Relaxed surfaces of BaTaO3 (Pm-3m)

Miller indices refer to the conventional cell with roughly a = 4.1 Å. A slab's termination, or an adsorbate's site, needn't be the most stable one. Unless it was free, the lattice is the bulk crystal's, which may come from another functional.

A (100) slab (8 Ba, 24 O and 8 Ta atoms), relaxed in r2SCAN+rVV10:
40
Lattice="4.0803 0 0 0 8.1606 0 0 0 32.1213" pbc="T T F"
Ba 0 0.015 7.971
O 2.04 6.436 7.991
Ta 2.04 6.13 9.794
O 2.04 4.102 9.931
O 0 2.08 9.953
Ta 2.04 2.162 9.985
O 0 6.171 9.998
O 2.04 8.147 10.066
Ba 0 4.107 11.923
Ba 0 8.129 11.949
O 2.04 1.915 12.004
O 2.04 6.057 12.017
O 0 2.003 14.029
Ta 2.04 1.997 14.016
O 2.04 4.033 14.021
O 0 6.079 14.035
Ta 2.04 6.081 14.017
O 2.04 8.108 14.056
O 2.04 1.982 16.066
Ba 0 4.034 16.058
O 2.04 6.062 16.055
Ba 0 8.114 16.063
O 0 1.998 18.086
Ta 2.04 2.001 18.104
O 2.04 4.028 18.065
O 0 6.084 18.093
Ta 2.04 6.078 18.105
O 2.04 8.113 18.1
O 2.04 1.977 20.104
O 2.04 5.995 20.118
Ba 0 0.027 20.199
Ba 0 4.049 20.172
O 0 2.091 22.123
O 2.04 4.067 22.056
Ta 2.04 6.243 22.136
O 2.04 0.021 22.19
O 0 6.16 22.168
Ta 2.04 2.05 22.327
O 2.04 2.355 24.13
Ba 0 4.095 24.15

A (100) slab (4 Ba, 12 O and 4 Ta atoms), relaxed in r2SCAN+rVV10 with the first 10 atoms held:
20
Lattice="4.0803 0 0 0 4.0803 0 0 0 30.0811" pbc="T T F"
Ba 0 0 11.98
O 2.04 2.04 11.98
O 2.04 0 14.02
O 0 2.04 14.02
Ta 2.04 2.04 14.02
Ba 0 0 16.061
O 2.04 2.04 16.061
O 2.04 0 18.101
O 0 2.04 18.101
Ta 2.04 2.04 18.101
Ba 0 0 7.9
O 2.04 2.04 7.959
O 2.04 0 9.934
O 0 2.04 9.934
Ta 2.04 2.04 9.92
O 2.04 2.04 20.141
Ba 0 0 20.212
Ta 2.04 2.04 22.082
O 2.04 0 22.157
O 0 2.04 22.157

A (210) slab (12 Ba, 36 O and 12 Ta atoms), relaxed in r2SCAN+rVV10:
60
Lattice="8.1606 0 0 0 9.1239 0 0 0 26.7487" pbc="T T F"
Ba 0.286 0.043 7.93
O 1.991 4.321 7.986
Ta 2.159 2.766 8.92
O 1.91 7.303 8.948
O 8.075 2.586 9.044
O 4.107 2.671 9.004
O 6.221 7.017 8.992
O 6.134 0.572 9.151
Ta 6.122 2.48 9.154
Ba 4.003 5.619 9.237
Ba 0.083 5.429 9.52
O 2.016 0.869 9.864
O 6.072 3.965 10.449
Ta 6.111 8.122 10.493
Ta 2.067 8.191 10.614
O 4.083 8.163 10.656
O 8.142 8.256 10.668
O 1.971 3.523 10.773
O 2.031 6.364 11.59
O 6.11 6.467 11.631
Ba 0.062 1.777 11.668
Ba 4.013 1.78 11.66
O 6.089 0.058 12.385
O 4.06 4.576 12.436
Ta 6.097 4.626 12.381
O 8.136 4.591 12.426
Ta 2.027 4.574 12.485
O 2.039 9.101 12.526
O 6.109 2.754 13.253
Ba 4.074 7.296 13.38
Ba 8.155 7.302 13.368
O 2.028 2.72 13.495
O 6.119 5.498 14.223
O 4.056 0.883 14.322
Ta 6.107 0.901 14.263
O 8.141 0.898 14.312
Ta 2.017 0.849 14.368
O 2.009 5.416 14.364
Ba 4.142 3.698 15.08
Ba 8.093 3.694 15.089
O 2.03 8.131 15.117
O 6.111 8.234 15.159
O 6.051 1.951 15.976
O 4.062 6.342 16.08
O 0.003 6.435 16.093
Ta 6.147 6.407 16.134
O 1.992 1.509 16.299
Ta 2.03 6.476 16.255
O 6.097 4.605 16.885
Ba 4.163 0.045 17.229
Ba 8.084 8.979 17.512
Ta 2.042 2.994 17.594
O 2.054 4.902 17.598
O 0.026 2.803 17.745
O 3.995 2.888 17.705
Ta 6.24 2.708 17.829
O 5.99 7.295 17.801
O 2.141 7.581 17.756
O 6.071 1.154 18.762
Ba 4.366 5.432 18.819

A (221) slab (16 Ba, 48 O and 16 Ta atoms), relaxed in r2SCAN+rVV10 with the first 26 atoms held:
80
Lattice="9.1239 0 0 -3.6496 10.9487 0 0 0 26.6809" pbc="T T F"
O 8.211 1.217 11.98
Ta 2.737 3.954 11.98
O 7.299 3.954 11.98
O 6.387 6.691 11.98
Ta 0.912 9.428 11.98
O 5.474 9.428 11.98
Ba 5.474 1.825 12.66
O 4.562 4.562 12.66
Ba 3.65 7.299 12.66
O 2.737 10.036 12.66
O 2.737 2.433 13.34
O 1.825 5.17 13.34
Ta 6.387 5.17 13.34
O 0.912 7.907 13.34
O 0 10.645 13.34
Ta 4.562 10.645 13.34
O 0.912 0.304 14.02
Ba 0 3.041 14.02
O -0.912 5.778 14.02
Ba -1.825 8.516 14.02
Ta 2.737 0.912 14.701
O 7.299 0.912 14.701
O 6.387 3.65 14.701
Ta 0.912 6.387 14.701
O 5.474 6.387 14.701
O 4.562 9.124 14.701
Ba -0.163 8.449 7.943
O 3.378 0.164 7.97
O 4.29 2.948 8.105
O 2.569 8.665 8.152
Ta 1.513 0.44 8.449
Ba 1.643 3.856 8.4
O 1.187 6.34 8.556
Ta 4.166 1.501 9.211
Ta 2.707 7.199 9.245
O -2.632 9.716 9.214
O 0.147 1.512 9.307
O -0.862 4.166 9.354
O -1.816 7.041 9.353
Ba 5.564 4.835 9.533
Ba 3.626 10.441 9.785
O 6.397 2.105 10.016
O 4.589 7.628 10.002
Ta 8.142 2.762 10.562
O 2.775 5.403 10.64
Ta 6.402 8.147 10.575
O 0.93 10.899 10.613
O 3.667 2.65 10.782
O 1.908 8.124 10.804
Ba -0.026 6.043 11.15
O 0.921 3.327 11.344
O -0.902 8.804 11.331
Ba 1.808 0.604 11.507
Ba 3.667 4.263 15.176
O 4.557 1.516 15.341
O 2.738 6.973 15.347
Ba 1.863 9.719 15.517
O 0.946 4.786 15.905
O -0.916 10.224 15.878
O 1.838 2.088 16.062
Ta 6.447 2.102 16.111
O 0.023 7.52 16.061
Ta 4.57 7.628 16.104
O 8.177 2.76 16.656
O 6.391 8.151 16.686
Ba 8.944 0.024 17.042
Ba -1.735 5.437 16.989
O 6.339 0.647 17.313
O 3.678 8.724 17.314
O 4.434 5.979 17.387
Ta -1.019 9.004 17.427
O 5.411 3.269 17.493
Ta 1.258 3.56 17.475
O 0.712 9.221 18.133
Ta 4.012 4.309 18.242
Ba 1.867 6.984 18.296
O -1.805 10.229 18.545
O 0.295 4.671 18.562
Ba 4.166 0.778 18.701
O 2.671 2.974 18.727

A (310) slab (8 Ba, 24 O and 8 Ta atoms), relaxed in r2SCAN+rVV10 with the first 15 atoms held:
40
Lattice="4.0803 0 0 0 12.9031 0 0 0 25.4773" pbc="T T F"
O 2.04 3.226 11.126
O 2.04 9.677 11.126
Ba 0 1.29 11.771
O 0 7.742 11.771
Ta 2.04 7.742 11.771
O 2.04 5.806 12.416
O 2.04 12.258 12.416
O 0 3.871 13.061
Ta 2.04 3.871 13.061
Ba 0 10.322 13.061
O 2.04 1.935 13.706
O 2.04 8.387 13.706
O 0 0 14.352
Ta 2.04 0 14.352
Ba 0 6.452 14.352
O 2.04 4.044 7.456
Ba 0 0.244 8.046
O 0 6.105 8.137
Ta 2.04 5.817 8.159
O 2.04 10.9 8.625
Ta 2.04 2.928 9.025
Ba 0 8.95 9.091
O 0 2.733 9.154
O 2.04 7.077 9.785
O 2.04 0.645 9.863
Ta 2.04 11.619 10.398
O 0 11.642 10.453
Ba 0 5.134 10.663
O 2.04 10.939 14.859
O 2.04 4.56 14.964
O 0 9.078 15.578
Ta 2.04 9.03 15.74
Ba 0 2.465 16.038
O 2.04 0.49 16.219
O 2.04 7.144 16.245
Ta 2.04 5.154 16.788
O 0 5.254 16.806
Ba 0 11.511 16.944
O 2.04 9.955 17.352
O 2.04 3.472 17.527

A (110) slab (5 Ba, 15 O and 5 Ta atoms), relaxed in r2SCAN+rVV10:
25
Lattice="4.0803 0 0 0 5.7704 0 0 0 30.2261" pbc="T T F"
O 2.04 1.519 8.084
Ba 0 3.018 8.972
Ta 2.04 0.181 9.31
O 0 5.767 9.394
O 2.04 4.235 10.777
O 2.04 1.293 10.966
O 0 2.852 12.221
Ta 2.04 2.87 12.186
Ba 0 5.729 12.2
O 2.04 1.439 13.707
O 2.04 4.306 13.672
Ba 0 2.859 15.113
O 0 5.748 15.113
Ta 2.04 5.755 15.113
O 2.04 1.439 16.52
O 2.04 4.306 16.554
O 0 2.852 18.005
Ta 2.04 2.87 18.04
Ba 0 5.729 18.026
O 2.04 1.293 19.26
O 2.04 4.235 19.449
O 0 5.767 20.832
Ta 2.04 0.181 20.917
Ba 0 3.018 21.254
O 2.04 1.519 22.142

A (111) slab (12 Ba, 36 O and 12 Ta atoms), relaxed in r2SCAN+rVV10:
60
Lattice="5.7704 0 0 0 9.9947 0 0 0 29.9347" pbc="T T F"
Ta 0 9.98 8.363
Ba 0 3.599 8.827
O 1.499 0.887 8.925
O 4.271 0.887 8.925
Ba 2.885 7.869 8.879
O 0 8.212 8.924
O 2.885 3.279 9.195
O 1.388 5.836 9.228
O 4.382 5.836 9.228
Ta 2.885 1.748 10.215
Ta 0 6.58 10.266
Ba 2.885 4.959 11.314
O 1.436 2.457 11.428
O 4.334 2.457 11.428
O 1.436 7.544 11.429
O 4.334 7.544 11.429
O 2.885 9.982 11.38
O 0 5.001 11.478
Ba 0 0.003 11.595
Ta 0 3.307 12.625
Ta 2.885 8.344 12.604
O 0 1.67 13.808
Ba 2.885 1.673 13.785
O 1.439 4.153 13.78
O 4.331 4.153 13.78
Ba 0 6.656 13.801
O 2.885 6.671 13.76
O 1.454 9.16 13.801
O 4.316 9.16 13.801
Ta 2.885 4.996 14.917
Ta 0 0.001 15.018
Ba 0 3.324 16.149
O 2.885 3.327 16.127
O 1.431 5.832 16.134
O 4.34 5.832 16.134
Ba 2.885 8.336 16.134
O 1.446 0.844 16.154
O 4.324 0.844 16.154
O 0 8.321 16.175
Ta 2.885 1.691 17.309
Ta 0 6.648 17.33
Ba 2.885 4.995 18.34
O 1.449 2.541 18.507
O 4.321 2.541 18.507
O 1.449 7.448 18.506
O 4.321 7.448 18.506
O 2.885 9.991 18.457
Ba 0 0.038 18.62
O 0 5.01 18.555
Ta 0 3.249 19.72
Ta 2.885 8.412 19.669
O 0 1.718 20.739
O 1.497 9.156 20.707
O 4.274 9.156 20.707
O 1.386 4.111 21.01
O 4.385 4.111 21.01
O 2.885 6.78 21.011
Ba 2.885 1.398 21.107
Ba 0 7.123 21.056
Ta 2.885 5.012 21.572

A (211) slab (14 Ba, 42 O and 14 Ta atoms), relaxed in r2SCAN+rVV10 with the first 24 atoms held:
70
Lattice="7.0673 0 0 0 11.5409 0 0 0 27.4605" pbc="T T F"
O 0 1.443 12.064
O 0 4.328 12.064
O 0 7.213 12.064
O 0 10.098 12.064
O 2.356 0 12.897
Ba 2.356 2.885 12.897
Ta 5.889 2.885 12.897
O 2.356 5.77 12.897
Ba 2.356 8.656 12.897
Ta 5.889 8.656 12.897
O 4.712 1.443 13.73
O 4.712 4.328 13.73
O 4.712 7.213 13.73
O 4.712 10.098 13.73
Ba 0 0 14.563
Ta 3.534 0 14.563
O 0 2.885 14.563
Ba 0 5.77 14.563
Ta 3.534 5.77 14.563
O 0 8.656 14.563
O 2.356 1.443 15.396
O 2.356 4.328 15.396
O 2.356 7.213 15.396
O 2.356 10.098 15.396
O 3.97 10.041 7.826
Ba 2.746 5.766 7.952
O 2.169 3.197 8.117
Ta 5.316 11.255 8.398
O 4.629 1.462 8.702
O 4.561 7.436 8.736
O 4.587 4.247 8.903
Ta 3.401 2.867 9.449
Ba 6.94 2.987 9.373
Ta 3.785 8.972 9.433
Ba 0.129 8.554 9.539
O 0.247 5.752 9.558
O 6.869 11.419 9.586
O 2.286 1.462 10.438
O 2.336 10.103 10.417
O 2.395 7.175 10.503
O 2.409 4.303 10.558
Ba 4.769 5.813 11.056
Ta 1.221 5.783 11.185
Ta 1.161 11.521 11.189
O 4.716 2.832 11.283
O 4.679 8.682 11.288
Ba 4.66 0.062 11.424
Ba 4.761 8.717 16.037
O 4.724 5.789 16.168
O 4.728 11.489 16.189
Ta 1.133 2.885 16.277
Ta 1.193 8.647 16.269
Ba 4.651 2.927 16.402
O 7.015 1.421 16.895
O 7.028 4.292 16.961
O 0.012 7.213 17.043
O 0.072 10.113 17.023
O 2.111 2.876 17.899
Ba 2.219 5.666 17.926
O 2.551 8.529 17.877
Ta 5.645 6.085 18.031
Ta 6.006 11.522 18.001
Ba 2.477 0.099 18.077
O 4.832 1.365 18.563
O 4.853 4.551 18.717
O 4.791 10.113 18.758
Ta 4.101 8.368 19.065
O 0.186 0.319 19.326
Ba 6.671 2.88 19.507
O 5.448 7.152 19.634

A (100) slab (16 Ba, 48 O and 16 Ta atoms), relaxed in r2SCAN+rVV10:
80
Lattice="5.7704 0 0 0 11.5409 0 0 0 32.1213" pbc="T T F"
O 2.885 0.262 8.021
O 0 2.623 8.021
Ba 2.885 2.952 7.99
Ba 0 11.474 7.99
Ta 0 2.942 9.889
O 1.443 7.213 9.936
O 4.328 7.213 9.936
Ta 2.885 11.484 9.889
O 1.447 4.29 9.965
O 4.323 4.29 9.965
Ta 2.885 5.873 9.978
Ta 0 8.553 9.978
O 1.438 10.136 9.965
O 4.332 10.136 9.965
O 1.443 1.443 10.063
O 4.328 1.443 10.063
Ba 0 5.743 11.93
Ba 2.885 8.683 11.93
Ba 0 0.022 11.975
O 0 2.901 12.029
Ba 2.885 2.863 11.975
O 2.885 5.669 11.97
O 0 8.757 11.97
O 2.885 11.525 12.029
O 1.443 1.443 14.049
O 4.328 1.443 14.049
Ta 0 2.894 14.038
O 1.434 4.323 14.049
O 4.336 4.323 14.049
Ta 2.885 5.772 13.993
O 1.443 7.213 13.973
O 4.328 7.213 13.973
Ta 0 8.654 13.993
O 1.451 10.103 14.049
O 4.32 10.103 14.049
Ta 2.885 11.532 14.038
Ba 0 5.772 16.047
O 2.885 5.786 16.048
O 0 8.64 16.048
Ba 2.885 8.654 16.047
Ba 0 0.002 16.074
O 2.885 0.015 16.073
O 0 2.87 16.073
Ba 2.885 2.883 16.074
Ta 2.885 0.001 18.128
O 1.443 1.443 18.148
O 4.328 1.443 18.148
Ta 0 2.884 18.128
O 1.451 4.333 18.073
O 4.32 4.333 18.073
Ta 2.885 5.762 18.083
O 1.443 7.213 18.072
O 4.328 7.213 18.072
Ta 0 8.664 18.083
O 1.434 10.093 18.073
O 4.336 10.093 18.073
Ba 0 5.792 20.147
O 2.885 5.755 20.092
Ba 2.885 8.634 20.147
O 0 8.671 20.092
Ba 2.885 2.912 20.191
O 0 2.986 20.152
O 2.885 11.44 20.152
Ba 0 11.514 20.191
Ta 2.885 0.103 22.144
Ta 0 2.782 22.144
O 1.443 7.213 22.058
O 4.328 7.213 22.058
O 1.443 1.443 22.185
O 4.328 1.443 22.185
O 1.438 4.365 22.156
O 4.332 4.365 22.156
Ta 2.885 5.714 22.232
Ta 0 8.712 22.232
O 1.447 10.061 22.156
O 4.323 10.061 22.156
Ba 0 5.704 24.131
O 2.885 6.033 24.1
O 0 8.394 24.1
Ba 2.885 8.722 24.131
